Relaxed surfaces of KAs (P212121)

Miller indices refer to the conventional cell with roughly a = 6.7 Å, b = 6.4 Å, c = 11.6 Å. A slab's termination, or an adsorbate's site, needn't be the most stable one. Unless it was free, the lattice is the bulk crystal's, which may come from another functional.

A (001) slab (8 As and 8 K atoms), relaxed in r2SCAN:
16
Lattice="6.4424 0 0 0 6.6997 0 0 0 26.3376" pbc="T T F"
K 2.578 0.81 7.925
As 5.88 0.463 8.959
K 4.383 4.296 9.391
As 1.055 5.43 9.806
As 4.249 1.23 10.673
K 0.996 2.386 11.224
As 2.687 6.189 11.549
K 5.941 5.995 12.704
K 3.722 2.645 13.634
As 0.534 2.839 14.789
K 2.225 5.736 15.113
As 5.414 4.58 15.665
As 2.166 2.081 16.532
K 5.281 0.946 16.947
As 3.783 3.813 17.379
K 0.644 4.16 18.413

A (101) slab (16 As and 16 K atoms), relaxed in r2SCAN:
32
Lattice="6.4424 0 0 0 13.4185 0 0 0 26.4627" pbc="T T F"
K 4.34 7.404 7.857
K 3.576 2.761 8.576
K 5.478 12.365 8.746
As 1.091 7.479 8.935
As 0.444 1.817 9.294
As 2.156 13.385 9.395
K 2.646 10.168 9.985
As 5.948 9.036 10.124
As 2.736 6.263 10.415
K 6.015 5.101 10.683
As 5.357 1.85 11.227
As 3.689 13.399 11.364
As 4.31 7.819 11.578
K 2.178 2.883 11.952
K 0.535 12.589 12.223
K 1.038 7.879 12.855
K 4.259 10.576 13.608
K 3.756 5.866 14.239
K 5.399 2.154 14.511
As 1.088 10.636 14.885
As 0.468 5.056 15.099
As 2.136 3.187 15.235
K 2.794 13.354 15.78
As 5.957 12.193 16.048
As 2.727 9.42 16.339
K 5.867 8.287 16.478
As 5.377 5.07 17.067
As 3.665 3.22 17.168
As 4.312 10.976 17.527
K 2.256 6.09 17.717
K 0.355 2.276 17.887
K 1.119 11.052 18.606

A (100) slab (16 As and 16 K atoms), relaxed in r2SCAN with the first 16 atoms held:
32
Lattice="6.4424 0 0 0 11.6263 0 0 0 30.3917" pbc="T T F"
As 1.02 9.096 12.28
K 2.236 3.862 12.562
K 5.924 6.238 12.858
As 2.71 7.414 13.046
As 5.931 10.026 13.996
K 2.703 11.202 14.184
K 5.457 1.951 14.48
As 4.242 8.344 14.762
As 2.201 2.531 15.63
K 0.985 7.764 15.912
K 3.74 5.389 16.207
As 0.511 4.213 16.396
As 3.732 1.6 17.345
K 0.519 0.424 17.534
K 4.206 9.675 17.83
As 5.422 3.283 18.112
K 5.31 2.174 7.867
As 2.134 2.496 8.906
K 3.576 5.396 9.622
As 0.478 4.19 9.758
As 3.716 1.561 10.637
K 0.577 0.506 10.979
K 4.162 9.712 11.214
As 5.359 3.275 11.448
As 1.084 9.088 18.944
K 2.281 3.899 19.178
K 5.865 6.319 19.412
As 2.726 7.374 19.755
As 5.964 10.003 20.633
K 2.866 11.209 20.77
As 4.309 8.309 21.485
K 1.132 7.987 22.525

A (102) slab (24 As and 24 K atoms), relaxed in r2SCAN with the first 26 atoms held:
48
Lattice="6.4424 0 0 0 17.7402 0 0 0 31.1354" pbc="T T F"
K 3.74 5.561 12.171
K 0.519 15.989 12.399
As 2.71 9.56 12.96
As 0.511 4.932 13.183
As 4.242 11.466 13.382
K 5.457 2.003 13.635
K 5.924 8.647 13.725
As 2.201 3.251 13.951
K 4.206 14.656 14.387
K 0.985 11.955 14.574
As 5.422 5.619 15.01
K 2.703 0.223 15.236
K 2.236 6.867 15.325
As 1.02 15.144 15.578
As 3.732 3.938 15.778
As 5.931 17.05 16
K 3.74 10.621 16.561
K 0.519 3.309 16.79
As 2.71 14.621 17.351
As 0.511 9.993 17.573
As 4.242 16.526 17.773
K 5.457 7.063 18.026
K 5.924 13.708 18.116
As 2.201 8.312 18.342
K 4.206 1.976 18.778
K 0.985 17.015 18.965
K 3.777 0.214 7.774
As 0.512 17.546 8.782
K 5.502 14.653 9.274
As 2.169 15.821 9.526
K 4.301 9.626 10.151
As 5.364 0.541 10.571
K 2.062 1.694 10.987
K 2.61 12.959 11.018
As 1.041 10.075 11.131
As 3.718 16.552 11.357
As 5.922 11.992 11.597
As 5.437 10.7 19.428
K 2.292 11.849 19.711
K 2.752 5.342 19.77
As 1.018 2.513 20.003
As 3.723 8.992 20.155
As 5.903 4.406 20.497
K 0.415 8.343 21.13
As 2.662 1.975 21.804
As 4.25 3.86 22.326
K 5.77 1.032 22.356
K 1.082 4.338 23.295
